Relaxed crystal structures

SnMo6Se8 (R-3), relaxed in PBEsol:
{"group": "R-3", "cell": {"a": 9.433, "c": 11.852}, "sites": [["Sn", "3a", 0, 0, 0], ["Mo", "18f", 0.0165, 0.171, 0.4059], ["Se", "6c", 0, 0, 0.24], ["Se", "18f", -0.0015, 0.3705, 0.2498]]}
